Relaxed structures from a DFT study of these cases:
- the reaction O-H* + Ru(EtCp)2 → O-Ru(EtCp)* + EtCpH (Ru(EtCp)2 = bis(ethylcyclopentadienyl)ruthenium) at a full inhibitor layer of aniline (bound by aniline + OH* → C6H6N* + H2O; 2.3 per nm²), less one molecule per cell, on hydroxylated monoclinic ZrO2(-111), with 4.5 bridging OH per nm²
- bis(ethylcyclopentadienyl)ruthenium adsorbed on a full inhibitor layer of aniline (bound by aniline + OH* → C6H6N* + H2O; 2.3 per nm²), less one molecule per cell, on hydroxylated monoclinic ZrO2(-111), with 4.5 bridging OH per nm²
- the reaction [C6H5N]H* + Ru(EtCp)2 → [C6H5N]Ru(EtCp)* + EtCpH (Ru(EtCp)2 = bis(ethylcyclopentadienyl)ruthenium) at a full inhibitor layer of aniline (bound by aniline + OH* → C6H6N* + H2O; 2.3 per nm²), less one molecule per cell, on hydroxylated monoclinic ZrO2(-111), with 4.5 bridging OH per nm²
- the reaction [C6H6N]* + Ru(EtCp)2 → EtCp* + [C6H6N]Ru(EtCp)* (Ru(EtCp)2 = bis(ethylcyclopentadienyl)ruthenium) at a full inhibitor layer of aniline (bound by aniline + OH* → C6H6N* + H2O; 2.3 per nm²) on hydroxylated monoclinic ZrO2(-111), with 4.5 bridging OH per nm²
- the reaction O-H* + Ru(EtCp)2 → O-Ru(EtCp)* + EtCpH (Ru(EtCp)2 = bis(ethylcyclopentadienyl)ruthenium) at a full inhibitor layer of aniline (bound by aniline + OH* → C6H6N* + H2O; 2.3 per nm²) on hydroxylated monoclinic ZrO2(-111), with 4.5 bridging OH per nm²
- bis(ethylcyclopentadienyl)ruthenium adsorbed on a full inhibitor layer of aniline (bound by aniline + OH* → C6H6N* + H2O; 2.3 per nm²) on hydroxylated monoclinic ZrO2(-111), with 4.5 bridging OH per nm²

They can include metastable forms and reference structures, such as a clean host or a free molecule. Learned potentials proposed many of the starting structures, and made any amorphous part.

A slab (C12H22N2O76Zr36), relaxed in r2SCAN+rVV10 with the first 45 atoms held:
148
Lattice="11.9703 0 0 -4.9808 11.1149 0 0 0 27.5" pbc="T T F"
H 0.136 2.003 6.001
H 6.455 5.707 6.001
H 0.808 9.414 6
H 7.439 2.711 6.131
H 1.79 6.416 6.131
H -3.862 10.115 6.135
O -0.314 2.757 6.399
O 6.005 6.461 6.4
O 0.357 10.167 6.4
O 7.946 3.331 6.665
O 2.297 7.037 6.664
O -3.355 10.739 6.665
O 10.665 0.424 7.316
O 5.014 4.129 7.315
O -0.636 7.834 7.316
O 4.149 0.677 7.63
O 8.146 0.699 7.563
Zr 9.684 2.355 7.648
O -1.501 4.382 7.631
O 2.496 4.404 7.561
Zr 4.033 6.059 7.648
O -3.155 8.109 7.562
O 4.819 8.087 7.63
Zr -1.617 9.764 7.647
Zr 3.741 2.632 8.046
Zr -1.91 6.337 8.046
Zr 4.411 10.042 8.046
Zr 6.226 0.108 8.101
Zr 0.575 3.813 8.1
Zr 6.894 7.518 8.101
O 1.751 2.014 8.175
O 8.07 5.719 8.178
O 2.42 9.424 8.178
Zr 0.501 0.4 8.405
Zr 6.821 4.106 8.405
Zr 1.17 7.811 8.405
O 5.89 2.14 8.743
O 0.24 5.845 8.743
O 6.559 9.55 8.743
O -0.659 2.231 9.026
O 5.661 5.936 9.027
O 0.01 9.641 9.027
O 8.57 3.07 9.241
O 2.919 6.775 9.241
O -2.731 10.48 9.241
O 3.796 3.029 9.988
O -1.856 6.726 9.992
O 4.469 10.436 9.987
O 6.678 0.18 10.305
O 1.029 3.885 10.309
O 7.351 7.589 10.307
O 0.249 0.319 10.54
O 6.569 4.027 10.54
O 0.918 7.729 10.54
Zr 5.547 2.036 10.865
Zr -0.103 5.74 10.863
Zr 6.225 9.438 10.857
O 4.244 0.47 11.042
O 4.913 7.877 11.03
Zr -0.256 2.324 11.131
O -1.404 4.171 11.054
Zr 6.06 6.034 11.13
Zr 0.407 9.738 11.131
Zr 8.617 3.541 11.268
Zr 2.967 7.25 11.267
Zr -2.685 10.953 11.268
O 9.756 1.732 11.43
O 4.107 5.445 11.44
O -1.547 9.149 11.428
Zr 8.427 0.166 11.583
Zr 2.783 3.869 11.594
Zr -2.866 7.579 11.602
O 1.81 1.865 11.903
O 8.124 5.57 11.901
O 2.471 9.276 11.894
O 7.301 1.986 12.064
O 1.653 5.692 12.071
O -3.999 9.395 12.066
O 4.54 2.941 12.459
O -1.102 6.649 12.462
O 5.199 10.322 12.455
O -0.18 2.815 13.138
O 6.157 6.583 13.134
O 0.495 10.25 13.138
O 8.942 3.624 13.458
O 3.301 7.35 13.462
O -2.345 11.044 13.46
O 8.133 0.068 13.712
O 2.478 3.772 13.728
O -3.172 7.478 13.733
Zr 7.869 5.477 14.045
Zr 2.214 9.188 14.046
Zr 1.546 1.758 14.061
O 0.213 0.23 14.22
O 6.547 3.923 14.265
O 0.921 7.614 14.32
Zr 7.707 2.071 14.384
Zr 4.561 3.33 14.437
Zr 2.068 5.779 14.373
Zr -1.084 7.016 14.441
Zr -3.576 9.505 14.403
Zr 5.231 10.727 14.407
O 5.749 1.49 14.569
Zr -1.24 3.573 14.625
O 0.101 5.18 14.573
Zr 5.093 7.307 14.637
Zr -0.578 10.989 14.642
O 6.42 8.938 14.663
O -1.472 9.025 14.918
O 9.788 1.638 14.971
O 4.131 5.377 14.958
O 3.321 1.735 15.147
O -2.339 5.401 15.15
O 3.975 9.129 15.156
O 0.418 2.674 15.728
O 6.748 6.385 15.691
O 1.091 10.1 15.697
H 0.953 3.27 16.266
O -3.395 10.234 16.279
H 0.983 9.495 16.446
N 7.763 2.62 16.491
H 6.652 5.802 16.458
N 2.036 6.118 16.542
H 5.16 2.203 16.697
H -0.586 5.746 16.75
H -2.723 9.819 16.828
H 8.697 2.644 16.884
H 2.979 6.196 16.913
C 5.494 3.11 17.187
C 6.886 3.357 17.245
C -0.234 6.656 17.216
C 1.16 6.895 17.26
H 3.526 3.664 17.817
H -2.202 7.256 17.8
C 4.584 3.897 17.883
C -1.142 7.489 17.862
C 1.583 7.991 18.045
C 7.307 4.408 18.092
H 2.646 8.208 18.113
H 8.369 4.618 18.177
C -0.705 8.588 18.592
C 5.015 4.96 18.667
C 0.669 8.811 18.694
C 6.388 5.187 18.782
H -1.408 9.238 19.098
H 4.306 5.573 19.21
H 1.036 9.653 19.271
H 6.749 5.993 19.411

A slab (C12H22N2O76Zr36), relaxed in r2SCAN+rVV10 with the first 45 atoms held:
148
Lattice="11.9703 0 0 -4.9808 11.1149 0 0 0 27.5" pbc="T T F"
H 0.136 2.003 6.001
H 6.455 5.707 6.001
H 0.808 9.414 6
H 7.439 2.711 6.131
H 1.79 6.416 6.131
H -3.862 10.115 6.135
O -0.314 2.757 6.399
O 6.005 6.461 6.4
O 0.357 10.167 6.4
O 7.946 3.331 6.665
O 2.297 7.037 6.664
O -3.355 10.739 6.665
O 10.665 0.424 7.316
O 5.014 4.129 7.315
O -0.636 7.834 7.316
O 4.149 0.677 7.63
O 8.146 0.699 7.563
Zr 9.684 2.355 7.648
O -1.501 4.382 7.631
O 2.496 4.404 7.561
Zr 4.033 6.059 7.648
O -3.155 8.109 7.562
O 4.819 8.087 7.63
Zr -1.617 9.764 7.647
Zr 3.741 2.632 8.046
Zr -1.91 6.337 8.046
Zr 4.411 10.042 8.046
Zr 6.226 0.108 8.101
Zr 0.575 3.813 8.1
Zr 6.894 7.518 8.101
O 1.751 2.014 8.175
O 8.07 5.719 8.178
O 2.42 9.424 8.178
Zr 0.501 0.4 8.405
Zr 6.821 4.106 8.405
Zr 1.17 7.811 8.405
O 5.89 2.14 8.743
O 0.24 5.845 8.743
O 6.559 9.55 8.743
O -0.659 2.231 9.026
O 5.661 5.936 9.027
O 0.01 9.641 9.027
O 8.57 3.07 9.241
O 2.919 6.775 9.241
O -2.731 10.48 9.241
O 3.797 3.032 9.987
O -1.856 6.726 9.991
O 4.47 10.438 9.986
O 6.679 0.181 10.306
O 1.029 3.886 10.308
O 7.352 7.592 10.307
O 0.249 0.318 10.541
O 6.569 4.027 10.539
O 0.916 7.73 10.54
Zr 5.548 2.037 10.863
Zr -0.101 5.739 10.862
Zr 6.224 9.439 10.857
O 4.244 0.47 11.034
O -1.404 4.17 11.049
O 4.911 7.877 11.021
Zr -0.257 2.324 11.133
Zr 6.057 6.035 11.13
Zr 0.404 9.74 11.136
Zr 8.617 3.54 11.268
Zr 2.966 7.252 11.268
Zr -2.684 10.959 11.266
O 9.757 1.729 11.435
O 4.108 5.447 11.444
O -1.549 9.149 11.427
Zr 8.425 0.164 11.584
Zr 2.781 3.869 11.594
Zr -2.867 7.577 11.6
O 1.809 1.871 11.899
O 8.122 5.569 11.899
O 2.465 9.278 11.895
O 7.301 1.986 12.064
O 1.653 5.693 12.07
O -3.999 9.396 12.075
O 4.54 2.941 12.456
O -1.105 6.642 12.46
O 5.191 10.305 12.457
O -0.176 2.827 13.137
O 6.161 6.601 13.132
O 0.488 10.255 13.146
O -2.334 11.054 13.442
O 8.945 3.625 13.457
O 3.303 7.354 13.459
O 8.132 0.069 13.711
O 2.481 3.775 13.726
O -3.175 7.476 13.729
Zr 7.873 5.479 14.045
Zr 2.211 9.19 14.048
Zr 1.549 1.758 14.064
O 0.208 0.232 14.174
O 6.55 3.926 14.259
O 0.919 7.614 14.304
Zr 7.705 2.07 14.382
Zr 4.564 3.333 14.431
Zr 2.07 5.782 14.37
Zr -1.083 7.014 14.436
Zr -3.571 9.514 14.378
Zr 5.231 10.73 14.407
O 5.749 1.492 14.575
Zr -1.238 3.574 14.625
O 0.105 5.18 14.58
Zr 5.095 7.309 14.64
O 6.437 8.95 14.706
Zr -0.591 10.992 14.654
O -1.48 9.017 14.905
O 9.792 1.634 14.968
O 4.135 5.385 14.953
O 3.327 1.748 15.14
O -2.338 5.403 15.149
O 3.978 9.13 15.151
O 0.417 2.663 15.727
O 6.747 6.379 15.691
O 1.088 10.098 15.698
O -3.292 10.405 16.192
H 0.951 3.244 16.282
N 7.77 2.623 16.489
H 6.647 5.79 16.453
N 2.049 6.148 16.533
H 1.004 9.514 16.466
H 5.161 2.227 16.699
H -0.582 5.797 16.735
H -2.667 9.965 16.779
H 8.704 2.635 16.884
H 2.991 6.211 16.91
C 5.506 3.128 17.193
C 6.899 3.363 17.249
C -0.22 6.699 17.211
C 1.176 6.922 17.261
H 3.544 3.695 17.831
H -2.18 7.307 17.811
C 4.604 3.92 17.895
C -1.118 7.528 17.875
C 7.331 4.405 18.1
C 1.611 7.998 18.068
H 2.677 8.198 18.142
H 8.395 4.605 18.183
C -0.67 8.608 18.626
C 5.046 4.973 18.686
C 0.707 8.815 18.732
C 6.421 5.188 18.797
H -1.366 9.253 19.148
H 4.344 5.588 19.235
H 1.083 9.638 19.331
H 6.792 5.988 19.429

A slab (C26H40N2O76RuZr36), relaxed in r2SCAN+rVV10 with the first 45 atoms held:
181
Lattice="11.9703 0 0 -4.9808 11.1149 0 0 0 30" pbc="T T F"
H 0.136 2.003 6.001
H 6.455 5.707 6.001
H 0.808 9.414 6
H 7.439 2.711 6.131
H 1.79 6.416 6.131
H -3.862 10.115 6.135
O -0.314 2.757 6.399
O 6.005 6.461 6.4
O 0.357 10.167 6.4
O 7.946 3.331 6.665
O 2.297 7.037 6.664
O -3.355 10.739 6.665
O 10.665 0.424 7.316
O 5.014 4.129 7.315
O -0.636 7.834 7.316
O 4.149 0.677 7.63
O 8.146 0.699 7.563
Zr 9.684 2.355 7.648
O -1.501 4.382 7.631
O 2.496 4.404 7.561
Zr 4.033 6.059 7.648
O -3.155 8.109 7.562
O 4.819 8.087 7.63
Zr -1.617 9.764 7.648
Zr 3.741 2.632 8.046
Zr -1.91 6.337 8.046
Zr 4.411 10.042 8.046
Zr 6.226 0.108 8.101
Zr 0.575 3.813 8.1
Zr 6.894 7.518 8.101
O 1.751 2.014 8.175
O 8.07 5.719 8.178
O 2.42 9.424 8.178
Zr 0.501 0.4 8.405
Zr 6.821 4.106 8.405
Zr 1.17 7.811 8.405
O 5.89 2.14 8.743
O 0.24 5.845 8.743
O 6.559 9.55 8.743
O -0.659 2.231 9.026
O 5.661 5.936 9.027
O 0.01 9.641 9.027
O 8.57 3.07 9.241
O 2.919 6.775 9.241
O -2.731 10.48 9.241
O 3.797 3.02 9.988
O -1.862 6.729 9.994
O 4.463 10.434 9.986
O 6.68 0.178 10.306
O 1.027 3.882 10.306
O 7.346 7.578 10.301
O 0.245 0.321 10.538
O 6.573 4.024 10.54
O 0.919 7.732 10.536
Zr 5.55 2.026 10.857
Zr -0.108 5.743 10.856
Zr 6.23 9.434 10.853
O 4.914 7.873 11.047
O 4.248 0.466 11.064
Zr -0.258 2.32 11.132
O -1.403 4.174 11.059
Zr 6.064 6.029 11.124
Zr 0.406 9.738 11.136
Zr 8.618 3.54 11.268
Zr 2.966 7.244 11.264
Zr -2.693 10.938 11.285
O 9.752 1.732 11.428
O 4.104 5.439 11.43
O -1.543 9.15 11.429
Zr 8.427 0.161 11.587
Zr 2.775 3.872 11.583
Zr -2.88 7.595 11.618
O 1.812 1.856 11.904
O 8.137 5.569 11.905
O 2.473 9.267 11.902
O -4 9.392 12.031
O 7.299 1.982 12.071
O 1.644 5.694 12.064
O 4.554 2.943 12.448
O 5.203 10.33 12.448
O -1.081 6.689 12.456
O -0.184 2.809 13.137
O 6.161 6.545 13.123
O 0.502 10.227 13.155
O 8.943 3.628 13.462
O 3.277 7.324 13.467
O -2.345 11.036 13.51
O 8.128 0.056 13.72
O 2.478 3.772 13.7
O -3.171 7.475 13.756
Zr 1.544 1.761 14.052
Zr 7.882 5.48 14.052
Zr 2.22 9.171 14.057
O 0.216 0.235 14.266
O 6.567 3.91 14.32
Zr 7.721 2.065 14.388
Zr 4.568 3.323 14.402
Zr 2.052 5.748 14.399
Zr -1.089 7.019 14.418
Zr 5.241 10.709 14.396
O 0.083 5.181 14.539
O 0.949 7.594 14.484
O 5.761 1.491 14.627
Zr -1.243 3.567 14.632
Zr 5.082 7.285 14.606
O 6.405 8.896 14.632
Zr -3.564 9.521 14.578
Zr -0.557 10.989 14.665
O 9.816 1.617 14.936
O 4.155 5.354 14.948
O -1.412 9.015 14.949
O 3.324 1.768 15.14
O -2.327 5.415 15.154
O 3.977 9.112 15.151
O 0.434 2.707 15.728
O 6.697 6.32 15.717
O 1.119 10.078 15.735
H 0.961 3.382 16.184
H 6.406 5.582 16.274
H 0.867 9.366 16.335
O -3.534 9.996 16.402
N 7.911 2.56 16.496
N 2.071 5.643 16.574
H 5.252 2.677 16.684
H -0.622 5.632 16.704
H -1.682 11.029 16.748
H 8.849 2.373 16.833
H 6.336 8.528 16.754
H 3.043 5.583 16.857
H 10.613 0.408 17.387
C 7.185 3.237 17.439
C 5.779 3.332 17.375
H 2.281 2.173 17.475
H 4.354 10.319 17.477
C -0.122 5.874 17.631
C 1.287 5.892 17.679
C 6.493 8.638 17.814
H -0.938 8.674 17.812
C -1.318 10.948 17.778
H 4.659 0.298 17.873
C 5.122 10.829 18.07
H 3.98 4.121 18.22
C 5.06 4.074 18.307
H 7.66 6.809 18.296
C -1.411 9.529 18.276
H 0.047 1.687 18.417
C 2.186 1.887 18.526
C 7.812 3.866 18.54
Ru -3.641 9.691 18.456
H 8.892 3.785 18.635
C 7.254 7.755 18.611
C 6.084 9.787 18.562
C 2.601 0.458 18.661
H -1.971 6.04 18.683
H 8.655 1.155 18.789
C -0.89 6.07 18.773
C 1.872 6.157 18.938
C 0.786 2.204 19.03
H 0.587 3.277 18.982
H 2.955 6.209 19.006
H 2.916 2.495 19.078
C 9.423 0.494 19.189
C 5.701 4.709 19.362
C 7.083 4.567 19.482
C -1.838 9.545 19.62
H 10.136 1.103 19.749
C 7.367 8.377 19.894
C 6.647 9.619 19.862
C -2.455 10.816 19.855
H 3.957 10.926 19.89
C -0.292 6.298 20.006
H 0.652 1.89 20.068
H 5.138 5.282 20.089
C 1.1 6.348 20.07
H 7.602 5.029 20.316
H -1.738 8.737 20.329
H 6.531 10.301 20.691
H 2.074 0.02 20.784
H 7.883 7.974 20.753
H -0.89 6.432 20.899
H 1.591 6.539 21.019

A slab (C19H30N2O76RuZr36), relaxed in r2SCAN+rVV10 with the first 45 atoms held:
164
Lattice="11.9703 0 0 -4.9808 11.1149 0 0 0 30" pbc="T T F"
H 0.136 2.003 6.001
H 6.455 5.707 6.001
H 0.808 9.414 6
H 7.439 2.711 6.131
H 1.79 6.416 6.131
H -3.862 10.115 6.135
O -0.314 2.757 6.399
O 6.005 6.461 6.4
O 0.357 10.167 6.4
O 7.946 3.331 6.665
O 2.297 7.037 6.664
O -3.355 10.739 6.665
O 10.665 0.424 7.316
O 5.014 4.129 7.315
O -0.636 7.834 7.316
O 4.149 0.677 7.63
O 8.146 0.699 7.563
Zr 9.684 2.355 7.648
O -1.501 4.382 7.631
O 2.496 4.404 7.561
Zr 4.033 6.059 7.648
O -3.155 8.109 7.562
O 4.819 8.087 7.63
Zr -1.617 9.764 7.648
Zr 3.741 2.632 8.046
Zr -1.91 6.337 8.046
Zr 4.411 10.042 8.046
Zr 6.226 0.108 8.101
Zr 0.575 3.813 8.1
Zr 6.894 7.518 8.101
O 1.751 2.014 8.175
O 8.07 5.719 8.178
O 2.42 9.424 8.178
Zr 0.501 0.4 8.405
Zr 6.821 4.106 8.405
Zr 1.17 7.811 8.405
O 5.89 2.14 8.743
O 0.24 5.845 8.743
O 6.559 9.55 8.743
O -0.659 2.231 9.026
O 5.661 5.936 9.027
O 0.01 9.641 9.027
O 8.57 3.07 9.241
O 2.919 6.775 9.241
O -2.731 10.48 9.241
O 3.8 3.028 9.988
O -1.859 6.728 9.989
O 4.468 10.433 9.993
O 6.686 0.182 10.308
O 1.027 3.88 10.303
O 7.347 7.587 10.306
O 0.249 0.32 10.538
O 6.569 4.028 10.541
O 0.919 7.73 10.539
Zr 5.551 2.033 10.865
Zr -0.104 5.74 10.862
Zr 6.22 9.443 10.869
O 4.244 0.471 11.032
O 4.912 7.873 11.042
Zr -0.257 2.322 11.125
O -1.404 4.176 11.064
Zr 6.059 6.04 11.14
Zr 0.411 9.742 11.12
Zr 8.612 3.544 11.264
Zr 2.969 7.238 11.268
Zr -2.686 10.95 11.268
O 9.752 1.736 11.421
O 4.111 5.435 11.438
O -1.544 9.156 11.427
Zr 8.444 0.164 11.6
Zr 2.783 3.864 11.588
Zr -2.868 7.584 11.595
O 1.811 1.864 11.897
O 8.115 5.578 11.904
O 2.48 9.267 11.892
O 7.302 1.987 12.067
O 1.647 5.679 12.059
O -3.999 9.393 12.054
O 4.539 2.927 12.468
O -1.092 6.677 12.452
O 5.23 10.332 12.484
O -0.191 2.777 13.134
O 0.515 10.276 13.117
O 6.143 6.592 13.161
O 8.934 3.628 13.451
O 3.272 7.293 13.458
O -2.338 11.059 13.472
O 8.135 0.088 13.726
O 2.482 3.769 13.72
O -3.166 7.47 13.732
Zr 1.543 1.761 14.049
Zr 2.196 9.172 14.02
Zr 7.861 5.481 14.051
O 0.244 0.23 14.32
O 6.537 3.923 14.267
Zr 7.711 2.081 14.375
Zr 4.557 3.323 14.444
Zr 2.048 5.755 14.377
Zr -1.089 7.022 14.435
O 0.928 7.601 14.39
Zr -3.514 9.478 14.427
O 0.071 5.181 14.483
Zr 5.227 10.752 14.471
O 5.76 1.498 14.592
Zr -1.245 3.583 14.608
Zr -0.551 11.004 14.629
Zr 5.051 7.273 14.68
O 6.415 8.908 14.741
O -1.427 9.06 14.875
O 9.799 1.662 14.988
O 4.117 5.36 15.002
O 3.944 9.113 15.03
O -2.346 5.402 15.141
O 3.316 1.727 15.164
O 0.451 2.758 15.715
O 6.757 6.355 15.705
O 1.079 10.072 15.718
H 0.977 3.43 16.173
H 0.825 9.383 16.348
O -3.616 9.58 16.353
N 7.79 2.613 16.49
H 6.682 5.804 16.497
H -0.751 5.869 16.567
N 1.938 5.855 16.572
H 5.18 2.198 16.699
H 8.734 2.66 16.861
Ru 6.482 9.309 16.857
H 2.867 5.798 16.981
H 9.237 0.113 17.096
C 5.528 3.069 17.241
C -0.295 6.649 17.163
C 6.921 3.311 17.288
H -0.205 1.419 17.383
C 1.103 6.604 17.373
H 3.635 8.645 17.429
H -2.178 7.578 17.616
C 4.861 10.489 17.612
C -1.115 7.551 17.838
C 4.509 9.129 17.829
H 3.578 3.559 17.97
C 4.637 3.796 18.022
C 7.362 4.307 18.188
H 8.426 4.515 18.259
C 6.091 10.773 18.326
C -0.223 0.984 18.384
C 1.593 7.407 18.423
C 5.542 8.544 18.613
H 0.82 0.841 18.678
H 2.641 7.331 18.693
C -0.579 8.424 18.774
C 5.089 4.789 18.882
H 5.596 7.503 18.891
C 6.464 5.017 18.969
C 6.497 9.563 18.963
H 10 2.091 19.061
C 0.776 8.306 19.089
C 11.044 1.941 19.35
H -1.204 9.153 19.273
H -0.433 2.915 19.353
H 4.395 5.341 19.504
H 7.394 9.431 19.551
H 6.849 5.759 19.661
H 1.207 8.935 19.861
H 11.048 1.554 20.37

A slab (C12H22N2O76Zr36), relaxed in r2SCAN+rVV10 with the first 45 atoms held:
148
Lattice="11.9703 0 0 -4.9808 11.1149 0 0 0 27.5" pbc="T T F"
H 0.136 2.003 6.001
H 6.455 5.707 6.001
H 0.808 9.414 6
H 7.439 2.711 6.131
H 1.79 6.416 6.131
H -3.862 10.115 6.135
O -0.314 2.757 6.399
O 6.005 6.461 6.4
O 0.357 10.167 6.4
O 7.946 3.331 6.665
O 2.297 7.037 6.664
O -3.355 10.739 6.665
O 10.665 0.424 7.316
O 5.014 4.129 7.315
O -0.636 7.834 7.316
O 4.149 0.677 7.63
O 8.146 0.699 7.563
Zr 9.684 2.355 7.648
O -1.501 4.382 7.631
O 2.496 4.404 7.561
Zr 4.033 6.059 7.648
O -3.155 8.109 7.562
O 4.819 8.087 7.63
Zr -1.617 9.764 7.647
Zr 3.741 2.632 8.046
Zr -1.91 6.337 8.046
Zr 4.411 10.042 8.046
Zr 6.226 0.108 8.101
Zr 0.575 3.813 8.1
Zr 6.894 7.518 8.101
O 1.751 2.014 8.175
O 8.07 5.719 8.178
O 2.42 9.424 8.178
Zr 0.501 0.4 8.405
Zr 6.821 4.106 8.405
Zr 1.17 7.811 8.405
O 5.89 2.14 8.743
O 0.24 5.845 8.743
O 6.559 9.55 8.743
O -0.659 2.231 9.026
O 5.661 5.936 9.027
O 0.01 9.641 9.027
O 8.57 3.07 9.241
O 2.919 6.775 9.241
O -2.731 10.48 9.241
O 3.798 3.037 9.982
O -1.862 6.712 9.99
O 4.474 10.425 9.996
O 6.68 0.177 10.314
O 1.026 3.892 10.301
O 7.358 7.602 10.32
O 0.248 0.311 10.544
O 6.567 4.025 10.536
O 0.915 7.733 10.545
Zr 5.546 2.039 10.865
Zr -0.095 5.736 10.852
Zr 6.226 9.439 10.861
O 4.245 0.47 11.024
O 4.914 7.882 11.023
Zr -0.261 2.329 11.128
O -1.402 4.162 11.055
Zr 6.056 6.032 11.13
Zr 0.396 9.748 11.175
Zr 8.618 3.529 11.267
Zr 2.962 7.263 11.27
Zr -2.675 10.964 11.254
O 9.756 1.717 11.426
O 4.11 5.458 11.439
O -1.566 9.141 11.405
Zr 8.422 0.157 11.587
Zr 2.79 3.881 11.584
Zr -2.865 7.564 11.602
O 1.799 1.887 11.871
O 8.117 5.549 11.897
O 2.463 9.284 11.904
O 7.3 1.981 12.056
O 1.655 5.697 12.063
O -3.997 9.401 12.126
O 4.537 2.951 12.445
O -1.115 6.618 12.446
O 5.226 10.304 12.484
O 6.153 6.597 13.135
O -0.201 2.78 13.152
O 0.449 10.213 13.187
O -2.32 11.086 13.39
O 8.956 3.598 13.469
O 3.301 7.364 13.457
O 8.13 0.065 13.708
O 2.482 3.787 13.712
O -3.211 7.435 13.722
Zr 1.556 1.772 14.016
Zr 7.876 5.45 14.036
Zr 2.169 9.195 14.052
O 6.555 3.914 14.242
O 0.251 0.212 14.295
O 0.916 7.583 14.291
Zr -3.52 9.515 14.321
Zr 7.676 2.047 14.369
Zr 4.557 3.316 14.442
Zr 2.076 5.787 14.366
Zr -1.082 6.969 14.416
Zr 5.247 10.724 14.429
O 5.696 1.477 14.539
O 0.114 5.135 14.589
Zr 5.095 7.308 14.638
Zr -1.244 3.539 14.661
O -1.484 8.943 14.742
Zr -0.68 10.993 14.776
O 4.147 5.407 14.949
O 6.516 8.948 14.855
O 9.783 1.605 15.004
O 3.289 1.788 15.126
O 4.003 9.135 15.134
O -2.346 5.379 15.158
O 0.441 2.627 15.742
O 6.727 6.313 15.723
O 1.06 10.065 15.716
O -2.629 10.56 16.028
H 0.985 3.242 16.249
H 7.255 6.879 16.293
H 1.929 0.203 16.449
N 7.576 2.302 16.51
N 2.08 6.205 16.519
H 1 9.524 16.517
H 5.866 4.343 16.577
H -0.548 5.845 16.697
H 8.227 1.65 16.937
H 3.022 6.292 16.883
C 5.509 3.445 17.073
C 6.388 2.346 17.207
C -0.191 6.735 17.2
C 1.204 6.953 17.269
H 3.614 4.31 17.587
C 4.265 3.45 17.708
H -2.151 7.326 17.816
C -1.089 7.538 17.893
C 5.966 1.285 18.032
C 1.638 7.987 18.128
H 6.622 0.43 18.15
H 2.704 8.172 18.226
C 3.855 2.379 18.488
C 4.727 1.304 18.653
C -0.644 8.579 18.696
C 0.73 8.772 18.826
H 2.886 2.385 18.973
H -1.347 9.208 19.225
H 4.434 0.463 19.27
H 1.104 9.554 19.478
